Relaxed structures from a DFT study of interstitial H in a stack of orthorhombic Hf0.5Zr0.5O2 between TiN(111) electrodes with 5.6 more O per nm²

They can include metastable forms and reference structures, such as a clean host or a free molecule. Learned potentials proposed many of the starting structures, and made any amorphous part.

A periodic cell (HHf36N60O162Ti80Zr36), relaxed in r2SCAN:
375
Lattice="15.1531 0 0 0 10.5307 0 -0.4786 1.3889 25.1728" pbc="T T T"
Ti 1.719 2.497 0.027
Ti 7.706 2.498 0.017
Ti 4.677 2.572 0.01
Ti 9.212 5.104 0.016
Ti 12.304 5.238 0.019
Ti 1.703 7.777 0.041
Ti 7.741 7.779 0.004
Ti 10.743 7.816 0.02
Ti 4.655 7.85 0.01
Ti 3.184 10.369 0.045
Ti 9.207 10.362 0.043
Ti 3.209 5.125 0.068
N 12.257 3.454 1
N 1.671 0.769 1.128
N 4.68 0.782 1.113
N 7.709 0.779 1.133
N 10.742 0.767 1.096
N 13.784 0.837 1.054
N 0.191 3.439 1.075
N 6.194 3.432 1.095
N 9.2 3.371 1.15
N 1.653 6.031 1.116
N 10.761 6.018 1.071
N 4.697 6.072 1.135
N 7.709 6.082 1.089
N 13.791 6.084 1.121
N 9.224 8.646 1.148
N 0.14 8.701 1.069
N 6.208 8.699 1.101
N 12.283 8.72 1.078
N 3.195 3.4 1.164
N 3.179 8.664 1.17
Ti 13.802 4.317 2.243
Ti 7.693 4.382 2.169
Ti 6.168 1.648 2.277
Ti 9.272 1.629 2.278
Ti 0.127 1.667 2.286
Ti 3.164 1.663 2.306
Ti 12.29 1.69 2.253
Ti 1.668 4.297 2.292
Ti 4.708 4.288 2.337
Ti 10.726 4.283 2.279
Ti 0.125 6.939 2.296
Ti 3.193 6.937 2.317
Ti 6.197 6.939 2.308
Ti 9.248 6.931 2.304
Ti 12.286 6.946 2.291
Ti 4.686 9.547 2.325
Ti 1.674 9.564 2.296
Ti 7.71 9.557 2.318
Ti 10.744 9.557 2.291
Ti 13.784 9.6 2.26
N 1.651 2.547 3.539
N 10.766 2.54 3.535
N 13.787 2.56 3.509
N 9.229 5.142 3.548
N 0.141 5.187 3.526
N 12.273 5.186 3.514
N 1.648 7.812 3.537
N 10.76 7.804 3.539
N 13.786 7.826 3.522
N 0.141 10.453 3.524
N 12.274 10.461 3.512
N 4.683 2.528 3.572
N 7.714 2.456 3.557
N 6.206 5.143 3.561
N 3.177 5.177 3.557
N 4.697 7.801 3.572
N 7.721 7.785 3.568
N 3.179 10.442 3.557
N 6.201 10.421 3.566
N 9.226 10.424 3.56
H 7.705 3.441 3.886
Ti 1.645 0.801 4.789
Ti 4.702 0.768 4.806
Ti 10.748 0.784 4.782
Ti 13.788 0.79 4.775
Ti 0.133 3.437 4.762
Ti 3.151 3.418 4.803
Ti 12.302 3.436 4.754
Ti 4.701 6.047 4.792
Ti 7.705 6.009 4.81
Ti 1.648 6.071 4.79
Ti 10.738 6.059 4.769
Ti 13.791 6.053 4.789
Ti 6.215 8.64 4.84
Ti 0.132 8.704 4.767
Ti 3.163 8.689 4.806
Ti 9.241 8.674 4.8
Ti 12.289 8.705 4.763
Ti 7.702 0.709 4.858
Ti 6.078 3.377 4.939
Ti 9.377 3.423 4.888
N 1.654 9.589 5.946
N 10.756 9.588 5.931
N 9.252 1.631 5.989
N 0.145 1.665 5.975
N 3.163 1.691 5.968
N 12.283 1.695 5.959
N 7.725 4.219 6.036
N 1.649 4.328 5.951
N 4.635 4.299 6.013
N 10.798 4.349 5.958
N 13.776 4.322 5.969
N 0.148 6.937 5.977
N 6.197 6.87 6.03
N 9.25 6.901 5.979
N 3.167 6.957 5.966
N 12.278 6.957 5.958
N 4.676 9.54 5.993
N 13.776 9.589 5.96
N 6.188 1.595 6.051
N 7.728 9.494 6.054
Ti 10.781 2.596 7.048
Ti 12.214 5.199 7.033
Ti 10.783 7.868 7.038
Ti 12.22 10.462 7.027
Ti 7.731 2.442 7.104
Ti 4.651 2.54 7.114
Ti 1.664 2.588 7.056
Ti 13.804 2.587 7.055
Ti 6.186 5.104 7.112
Ti 0.154 5.168 7.07
Ti 3.154 5.215 7.051
Ti 9.259 5.169 7.096
Ti 7.737 7.705 7.106
Ti 4.663 7.805 7.095
Ti 1.669 7.859 7.057
Ti 13.8 7.857 7.054
Ti 0.158 10.425 7.067
Ti 6.183 10.363 7.115
Ti 9.274 10.43 7.094
Ti 3.15 10.482 7.052
O 1.632 0.846 8.336
O 10.76 0.854 8.275
O 3.15 3.493 8.297
O 12.318 3.498 8.332
O 1.631 6.12 8.337
O 10.754 6.145 8.283
O 3.17 8.756 8.291
O 12.315 8.764 8.308
O 4.562 0.629 8.54
O 7.552 0.618 8.538
O 13.982 0.806 8.53
O 6.355 3.231 8.533
O 9.37 3.259 8.53
O -0.014 3.437 8.533
O 4.555 5.896 8.535
O 7.554 5.876 8.513
O 13.993 6.07 8.545
O 6.362 8.509 8.538
O 9.368 8.521 8.519
O -0.018 8.701 8.538
Hf 0.474 1.77 9.784
Hf 13.467 4.416 9.789
Hf 0.468 7.031 9.794
Hf 13.465 9.675 9.774
Hf 5.878 1.548 9.894
Hf 8.038 4.182 9.872
Hf 5.858 6.812 9.889
Hf 8.019 9.45 9.856
Hf 10.616 1.942 10.003
Hf 3.299 4.578 10.027
Hf 10.584 7.192 10.024
Hf 3.31 9.843 10.023
O 12.084 5.786 10.613
O 12.093 11.075 10.627
O 1.842 3.174 10.66
O 9.25 5.737 10.719
O 1.844 8.441 10.656
O 4.602 3.128 10.782
O 4.614 8.405 10.789
O 12.018 8.522 10.821
O 9.31 11.059 10.753
O 1.915 0.629 10.872
O 7.219 2.585 10.944
O 12.022 3.25 10.856
O 6.651 5.185 10.896
O 1.902 5.891 10.876
O 7.222 7.823 10.938
O 6.709 10.479 10.954
O 14.514 3.184 11.141
O 14.506 8.442 11.147
O 14.577 11.072 11.14
O 14.567 5.819 11.169
O 9.437 8.629 11.195
O 4.448 0.663 11.263
O 9.484 3.291 11.258
O 4.431 5.937 11.263
Zr 13.049 1.907 12.145
Zr 3.075 2.11 12.095
Zr 10.86 4.688 12.087
Zr 3.077 7.379 12.098
Zr 10.856 10.007 12.058
Zr 0.898 4.548 12.182
Zr 13.042 7.198 12.158
Zr 0.904 9.817 12.171
O 10.665 6.805 12.266
Zr 8.444 1.679 12.412
Zr 5.469 4.327 12.421
Zr 8.46 7.009 12.415
Zr 5.455 9.612 12.448
O 1.653 3.059 13.446
O 11.827 3.193 13.402
O 12.404 5.632 13.374
O 2.126 5.847 13.441
O 7.08 5.761 13.412
O 1.648 8.331 13.449
O 6.896 8.388 13.436
O 11.904 8.533 13.417
O 12.297 10.976 13.416
O 2.109 11.105 13.448
O 6.872 3.117 13.459
O 7.026 11.018 13.46
O 4.317 2.659 13.699
O 4.332 7.931 13.699
O 9.607 10.531 13.665
O 9.661 5.198 13.764
O 14.198 2.434 13.884
O -0.189 5.055 13.941
O 14.201 7.693 13.882
O -0.236 10.349 13.889
O 9.216 2.567 14.077
O 4.713 5.237 14.092
O 9.207 7.861 14.122
O 4.683 10.509 14.115
Hf 10.911 1.595 14.611
Hf 10.935 6.865 14.564
Hf 0.718 1.559 14.71
Hf 5.822 1.632 14.741
Hf 3.028 4.236 14.661
Hf 8.102 4.241 14.719
Hf 13.255 4.178 14.668
Hf 0.723 6.824 14.707
Hf 5.85 6.885 14.72
Hf 3.012 9.497 14.675
Hf 8.095 9.53 14.727
Hf 13.25 9.485 14.687
O 12.195 5.6 15.849
O 11.856 2.955 15.901
O 11.847 8.225 15.897
O 12.192 10.856 15.922
O 1.748 2.947 15.963
O 6.786 2.997 16.005
O 2.099 5.584 15.975
O 7.135 5.626 15.963
O 1.752 8.209 15.972
O 6.794 8.267 15.99
O 2.081 10.846 15.986
O 7.128 10.9 15.986
O 9.833 6.348 16.332
O 9.817 1.067 16.364
O 4.121 3.702 16.4
O 4.117 8.971 16.41
O 14.248 8.951 16.438
O -0.301 1.032 16.453
O 4.778 1.123 16.515
O 9.146 3.732 16.464
O 14.227 3.68 16.456
O -0.285 6.306 16.454
O 4.789 6.391 16.486
O 9.14 9.026 16.482
Zr 8.196 1.949 17.245
Zr 13.195 1.927 17.216
Zr 10.832 4.594 17.154
Zr 8.223 7.208 17.239
Zr 13.206 7.211 17.182
Zr 10.816 9.848 17.218
Zr 3.111 1.957 17.287
Zr 0.726 4.566 17.263
Zr 5.749 4.591 17.267
Zr 3.125 7.215 17.276
Zr 0.721 9.834 17.298
Zr 5.748 9.851 17.265
O 12.191 5.857 18.411
O 11.825 3.222 18.457
O 7.132 5.907 18.518
O 11.851 8.486 18.462
O 12.182 11.128 18.524
O 7.138 11.159 18.532
O 1.756 3.265 18.576
O 6.809 3.277 18.577
O 2.079 5.889 18.566
O 1.773 8.529 18.584
O 6.794 8.535 18.578
O 2.068 11.168 18.583
O 14.251 2.534 18.932
O 9.778 5.202 18.859
O 14.251 7.843 18.925
O 4.148 2.594 19.019
O 9.196 2.55 18.974
O -0.319 5.195 18.973
O 4.709 5.21 18.983
O 9.21 7.832 18.954
O 4.16 7.856 19.008
O -0.312 10.45 19.026
O 4.718 10.476 18.993
O 9.789 10.454 18.953
Hf 13.155 4.27 19.696
Hf 10.891 6.904 19.715
Hf 0.696 1.672 19.822
Hf 5.813 1.673 19.771
Hf 10.842 1.661 19.767
Hf 3.086 4.301 19.842
Hf 8.21 4.307 19.787
Hf 0.691 6.926 19.774
Hf 5.817 6.933 19.773
Hf 8.169 9.545 19.796
Hf 13.162 9.523 19.76
Hf 3.126 9.552 19.842
O 12.163 5.598 20.925
O 11.838 2.975 21.032
O 11.813 8.249 21.021
O 7.096 5.578 21.063
O 7.103 10.855 21.076
O 12.192 10.924 21.13
O 1.696 2.98 21.167
O 6.76 2.983 21.179
O 2.063 5.625 21.164
O 6.796 8.216 21.195
O 1.679 8.252 21.18
O 2.115 10.874 21.17
O 14.207 3.633 21.338
O 9.696 6.238 21.269
O 9.224 3.615 21.431
O -0.357 6.342 21.408
O 4.721 6.286 21.404
O 14.158 8.963 21.421
O 9.725 11.516 21.39
O 4.743 11.562 21.419
O 4.116 3.645 21.54
O 4.128 8.879 21.546
O 9.212 8.88 21.457
O -0.315 11.544 21.518
Zr 8.19 1.922 22.234
Zr 10.811 9.81 22.223
Zr 3.144 1.927 22.265
Zr 13.267 2.057 22.338
Zr 10.839 4.673 22.286
Zr 3.129 7.111 22.31
Zr 8.216 7.091 22.273
Zr 0.597 9.797 22.265
Zr 0.454 4.694 22.363
Zr 5.69 4.682 22.383
Zr 5.684 9.929 22.393
Zr 13.256 7.249 22.516
O 11.69 6.26 23.309
O 14.047 5.469 23.61
O 11.834 3.185 23.725
O 7.003 5.842 23.725
O 11.851 8.779 23.708
O -0.296 3.008 23.815
O 9.541 5.299 23.774
O 4.205 5.702 23.846
O -0.26 8.388 23.809
O 7.167 11.01 23.773
O 5.72 3.187 23.893
O 1.439 5.693 23.911
O 5.711 8.479 23.917
O 1.217 10.899 23.928
O 4.213 10.953 23.853
O 13.317 11.154 23.88
O 8.655 2.842 23.986
O 2.722 2.967 23.975
O 8.727 8.192 23.959
O 2.71 8.269 23.967
O 10.22 10.89 23.954
Ti 13.39 3.982 25.082
Ti -0.356 6.615 25.103
Ti 5.673 6.595 25.145
Ti 13.305 9.195 25.103
Ti -0.303 11.88 25.143
Ti 11.771 11.868 25.148
Ti 10.177 3.905 25.16
Ti 5.714 11.856 25.155
